Relaxed structures: Fm-3m SrF2(110) on Pn-3m Cu2O(110)

1 cell of SrF2(110) on 1 of Cu2O(110), with [1-10] along [001]; the film is strained by +3.9% and +3.9% in the plane and −3.3% along its normal. The learned potential PET-MAD placed the film on the substrate, for up to three pairs of terminations. DFT then relaxed up to 6 Å on each side of the interface, with the rest of the substrate held and the rest of the film rigid, and the same atoms of each slab alone.

The interface (32 Cu, 18 F, 16 O and 9 Sr atoms), relaxed in r2SCAN+rVV10:
75
Lattice="4.2398 0 0 0 5.996 0 0 0 53.76" pbc="T T F"
Cu 1.817 3.002 6.849
O 2.245 0.005 7.532
O 0.049 3.002 7.502
Cu 3.363 1.411 7.66
Cu 3.365 4.595 7.665
Cu 1.143 0.005 8.979
Cu 0.923 2.997 9.165
O 0.05 0.005 10.479
Cu 3.24 1.518 10.522
O 2.153 3.004 10.545
Cu 3.244 4.486 10.516
Cu 1.06 0 12.001
Cu 1.06 2.998 12.001
O 2.12 0 13.499
Cu 3.18 1.499 13.499
O 0 2.998 13.499
Cu 3.18 4.497 13.499
Cu 1.06 0 14.998
Cu 1.06 2.998 14.998
O 0 0 16.497
Cu 3.18 1.499 16.497
O 2.12 2.998 16.497
Cu 3.18 4.497 16.497
Cu 1.06 0 17.997
Cu 1.06 2.998 17.997
O 2.12 0 19.495
Cu 3.18 1.499 19.495
O 0 2.998 19.495
Cu 3.18 4.497 19.495
Cu 1.06 0 20.994
Cu 1.06 2.998 20.994
O 0 0 22.493
Cu 3.18 1.499 22.493
O 2.12 2.998 22.493
Cu 3.18 4.497 22.493
Cu 1.06 0 23.992
Cu 1.06 2.998 23.992
O 2.18 0.01 25.431
Cu 3.223 1.523 25.43
Cu 3.228 4.498 25.43
O 0.056 3.008 25.531
Cu 0.971 0.033 26.821
Cu 0.932 3.077 27.164
O 3.913 0.065 28.121
Cu 2.792 1.561 28.222
Cu 2.903 4.536 28.201
O 1.908 3.096 28.731
Cu 0.436 0.758 29.63
F 0.719 1.721 31.194
Sr 2.699 3.31 31.166
F 0.588 4.605 31.264
F 2.768 1.723 33.091
Sr 0.619 0.188 33.152
F 2.727 4.778 33.172
F 0.63 1.729 35.108
Sr 2.746 3.198 35.113
F 0.62 4.653 35.119
Sr 0.626 0.199 37.085
F 2.745 1.663 37.085
F 2.746 4.731 37.085
F 0.626 1.733 39.059
Sr 2.746 3.197 39.059
F 0.625 4.661 39.059
Sr 0.626 0.199 41.034
F 2.745 1.663 41.034
F 2.746 4.731 41.034
F 0.626 1.726 43.017
Sr 2.744 3.197 42.978
F 0.626 4.667 43.017
F 2.746 1.664 44.959
F 2.746 4.731 44.958
Sr 0.624 0.2 45.064
Sr 2.746 3.197 46.796
F 0.629 1.84 46.928
F 0.628 4.558 46.924

The strained slab of Fm-3m SrF2(110) alone (18 F and 9 Sr atoms), relaxed in r2SCAN+rVV10:
27
Lattice="4.2398 0 0 0 5.996 0 0 0 28.8" pbc="T T F"
F 0.609 1.871 6.531
F 0.607 4.59 6.537
Sr 2.726 3.229 6.663
Sr 0.604 0.233 8.392
F 2.726 1.695 8.5
F 2.726 4.763 8.502
F 0.606 1.759 10.443
F 0.605 4.7 10.444
Sr 2.722 3.231 10.482
Sr 0.605 0.233 12.426
F 2.724 1.697 12.427
F 2.725 4.765 12.426
F 0.605 1.767 14.401
Sr 2.725 3.231 14.401
F 0.604 4.695 14.401
Sr 0.605 0.233 16.375
F 2.724 1.697 16.375
F 2.725 4.765 16.375
Sr 2.723 3.231 18.32
F 0.605 1.759 18.359
F 0.605 4.701 18.359
F 2.725 1.698 20.301
F 2.725 4.764 20.299
Sr 0.603 0.234 20.406
Sr 2.725 3.231 22.137
F 0.609 1.874 22.269
F 0.607 4.591 22.265
